Relaxed surfaces of Ti9N8Zn2CdHg (R3m)

Miller indices refer to the conventional cell with roughly a = 3.0 Å, c = 92.8 Å. A slab's termination, or an adsorbate's site, needn't be the most stable one. Unless it was free, the lattice is the bulk crystal's, which may come from another functional.

A (0001) slab (1 Cd, 1 Hg, 8 N, 9 Ti and 2 Zn atoms), relaxed in r2SCAN with the first 17 atoms held:
21
Lattice="3 0 0 -1.5 2.598 0 0 0 42.9475" pbc="T T F"
Ti 0 0 11.798
N 1.5 0.866 12.909
Ti 0 1.732 14.133
N 0 0 15.376
Ti 1.5 0.866 16.612
N 0 1.732 17.812
Ti 0 0 19.029
N 1.5 0.866 20.261
Ti 0 1.732 21.477
N 0 0 22.694
Ti 1.5 0.866 23.925
N 0 1.732 25.143
Ti 0 0 26.343
N 1.5 0.866 27.578
Ti 0 1.732 28.822
N 0 0 30.045
Ti 1.5 0.866 31.155
Hg 0 0 7.23
Zn 0 1.732 9.667
Zn 0 1.732 33.296
Cd 1.5 0.866 35.679

A (0 1 -1 11) slab (5 Cd, 5 Hg, 40 N, 45 Ti and 10 Zn atoms), relaxed in r2SCAN with the first 61 atoms held:
105
Lattice="3 0 0 1.5 32.3205 0 0 0 30.2317" pbc="T T F"
Zn 1.5 17.96 11.631
N 3 26.521 11.553
Ti 1.5 0.553 11.7
N 1.5 6.912 11.848
Ti 1.5 25.119 12.027
N 1.5 31.441 12.164
Ti 3 5.487 12.315
N 3 23.682 12.49
Hg 1.5 15.248 12.607
Ti 3 30.024 12.633
Cd 3 12.472 12.657
N 1.5 4.044 12.776
Ti 1.5 22.24 12.951
N 1.5 28.606 13.102
Ti 3 2.608 13.24
N 3 20.815 13.418
Zn 3 9.769 13.636
Ti 3 27.174 13.567
N 1.5 1.206 13.714
Ti 1.5 7.461 13.831
Ti 1.5 19.498 13.918
N 1.5 25.755 14.035
Zn 3 17.194 14.114
Ti 1.5 32.108 14.182
N 3 6.146 14.331
Ti 3 24.354 14.509
N 3 30.675 14.647
Ti 1.5 4.721 14.798
N 1.5 22.917 14.973
Cd 1.5 11.707 15.14
Hg 3 14.482 15.09
Ti 1.5 29.258 15.116
N 3 3.278 15.259
Ti 3 21.474 15.434
N 3 27.84 15.585
Ti 1.5 1.842 15.722
N 1.5 20.049 15.901
Ti 1.5 26.408 16.049
Zn 1.5 9.003 16.119
N 3 0.44 16.196
Ti 3 6.696 16.313
Ti 3 18.733 16.401
N 3 24.989 16.518
Zn 1.5 16.429 16.596
Ti 3 31.342 16.665
N 1.5 5.38 16.814
Ti 1.5 23.588 16.992
N 1.5 29.91 17.129
Ti 3 3.955 17.28
N 3 22.151 17.455
Cd 3 10.941 17.623
Hg 1.5 13.716 17.572
Ti 3 28.492 17.598
N 1.5 2.512 17.742
Ti 1.5 20.708 17.916
N 1.5 27.074 18.067
Ti 3 1.076 18.205
N 3 19.283 18.383
Ti 3 25.642 18.532
Zn 3 8.237 18.601
N 3 31.995 18.679
Ti 3 6.779 7.51
N 1.5 5.459 7.789
Ti 3 4.075 8.447
N 1.5 2.652 8.717
Ti 1.5 8.911 8.804
Zn 3 11.212 9.121
Ti 3 1.312 9.342
N 3 7.647 9.341
N 3 32.157 9.654
Ti 1.5 6.234 9.847
Cd 1.5 13.516 9.811
Hg 3 16.228 9.931
N 3 4.76 10.31
Ti 1.5 30.795 10.275
N 3 29.344 10.573
Ti 1.5 3.325 10.803
N 1.5 21.372 11.095
N 3 1.944 11.243
Ti 1.5 27.994 11.21
Ti 3 8.212 11.31
Zn 1.5 10.479 11.298
Ti 3 20.326 11.431
Ti 1.5 5.874 18.799
Zn 3 15.697 18.941
Ti 1.5 17.982 18.918
N 1.5 24.251 18.988
Ti 1.5 30.522 19.022
N 3 4.827 19.136
Ti 3 22.87 19.429
N 3 29.172 19.659
N 1.5 21.434 19.921
Ti 1.5 27.721 19.956
Cd 1.5 10.105 20.139
Ti 3 19.961 20.383
N 3 26.358 20.578
Hg 3 12.678 20.733
N 1.5 18.549 20.89
Ti 1.5 24.883 20.89
Zn 1.5 14.994 21.171
Ti 3 17.288 21.421
N 3 23.543 21.515
Ti 1.5 22.12 21.784
N 3 20.736 22.442
Ti 1.5 19.417 22.722

A (0001) slab (2 Cd, 2 Hg, 16 N, 18 Ti and 4 Zn atoms), relaxed in r2SCAN with the first 36 atoms held:
42
Lattice="3 0 0 0 5.1961 0 0 0 45.5848" pbc="T T F"
Ti 0 0 11.798
Ti 1.5 2.598 11.798
N 1.5 0.866 12.909
N 0 3.464 12.909
Ti 0 1.732 14.133
Ti 1.5 4.33 14.133
N 0 0 15.376
N 1.5 2.598 15.376
Ti 1.5 0.866 16.612
Ti 0 3.464 16.612
N 0 1.732 17.812
N 1.5 4.33 17.812
Ti 0 0 19.029
Ti 1.5 2.598 19.029
N 1.5 0.866 20.261
N 0 3.464 20.261
Ti 0 1.732 21.477
Ti 1.5 4.33 21.477
N 0 0 22.694
N 1.5 2.598 22.694
Ti 1.5 0.866 23.925
Ti 0 3.464 23.925
N 0 1.732 25.143
N 1.5 4.33 25.143
Ti 0 0 26.343
Ti 1.5 2.598 26.343
N 1.5 0.866 27.578
N 0 3.464 27.578
Ti 0 1.732 28.822
Ti 1.5 4.33 28.822
N 0 0 30.045
N 1.5 2.598 30.045
Ti 1.5 0.866 31.155
Ti 0 3.464 31.155
Zn 0 1.732 33.303
Zn 1.5 4.33 33.303
Hg 0 0.065 7.463
Zn 0 1.852 9.671
Zn 1.5 4.202 9.659
Cd 1.5 0.87 35.655
Cd 0 3.46 35.675
Hg 0 3.777 38.66

A (01-18) slab (5 Cd, 5 Hg, 40 N, 45 Ti and 10 Zn atoms), relaxed in r2SCAN with the first 53 atoms held:
105
Lattice="3 0 0 0 31.6523 0 0 0 29.4568" pbc="T T F"
N 0 2.44 11.615
Ti 1.5 22.78 11.74
N 1.5 7.413 11.843
Hg 1.5 15.783 11.945
Ti 0 27.747 11.967
Ti 1.5 1.062 12.193
Cd 0 13.02 12.213
N 0 21.396 12.317
Ti 0 6.029 12.42
N 1.5 26.37 12.545
N 0 31.323 12.769
Ti 1.5 20.123 12.919
N 1.5 4.627 12.993
Ti 0 25.01 13.128
Zn 0 17.842 13.295
Ti 1.5 29.947 13.348
Zn 0 10.402 13.401
Ti 0 3.231 13.567
N 1.5 23.614 13.702
Ti 1.5 8.117 13.776
N 0 28.57 13.926
N 1.5 1.871 14.15
Ti 0 22.212 14.275
N 0 6.844 14.378
Hg 0 15.214 14.48
Ti 1.5 27.179 14.502
Ti 0 0.493 14.728
Cd 1.5 12.451 14.748
N 1.5 20.828 14.852
Ti 1.5 5.461 14.955
N 0 25.801 15.08
N 1.5 30.754 15.304
N 0 4.058 15.528
Ti 0 19.555 15.454
Ti 1.5 24.441 15.663
Zn 1.5 17.273 15.83
Zn 1.5 9.833 15.936
Ti 0 29.378 15.883
Ti 1.5 2.663 16.103
N 0 23.045 16.237
Ti 0 7.548 16.311
N 1.5 28.001 16.461
N 0 1.302 16.685
Ti 1.5 21.643 16.81
N 1.5 6.276 16.913
Hg 1.5 14.646 17.015
Ti 0 26.61 17.037
Cd 0 11.883 17.283
Ti 1.5 31.577 17.263
N 0 20.259 17.387
Ti 0 4.892 17.49
N 1.5 25.233 17.615
N 0 30.186 17.839
Ti 0 6.954 7.526
N 1.5 5.661 7.903
Ti 0 4.33 8.666
Ti 1.5 9.178 8.658
Zn 0 11.497 8.787
N 1.5 2.936 9.053
Hg 0 16.547 9.177
N 0 7.958 9.284
Cd 1.5 13.845 9.281
Ti 0 1.647 9.779
Ti 1.5 6.588 9.897
N 1.5 21.751 9.98
N 1.5 0.202 10.206
N 0 26.723 10.243
Ti 0 20.728 10.383
N 0 5.158 10.472
Ti 1.5 25.643 10.685
Zn 1.5 18.349 10.79
Ti 0 30.549 10.931
Zn 1.5 10.93 11.013
Ti 1.5 3.775 11.076
Ti 0 8.67 11.206
N 0 24.158 11.267
N 1.5 29.183 11.419
N 1.5 3.449 18.033
Ti 1.5 18.996 18.004
Zn 0 16.718 18.212
Ti 0 23.895 18.244
Zn 0 9.301 18.429
Ti 1.5 28.827 18.383
Ti 0 2.086 18.521
Ti 1.5 6.932 18.848
N 1.5 22.501 18.791
N 0 27.458 18.977
N 1.5 0.769 19.25
N 0 5.91 19.263
Ti 0 21.073 19.33
Ti 1.5 26.055 19.535
Ti 0 30.98 19.675
Cd 1.5 11.22 19.873
N 1.5 19.677 19.928
N 0 24.688 20.18
Hg 0 13.804 20.305
N 1.5 29.698 20.386
Zn 1.5 16.139 20.49
Ti 0 18.443 20.535
Ti 1.5 23.236 20.728
Ti 0 28.282 20.795
N 0 21.904 21.356
N 1.5 26.962 21.55
Ti 1.5 20.595 21.726
Ti 0 25.672 21.885
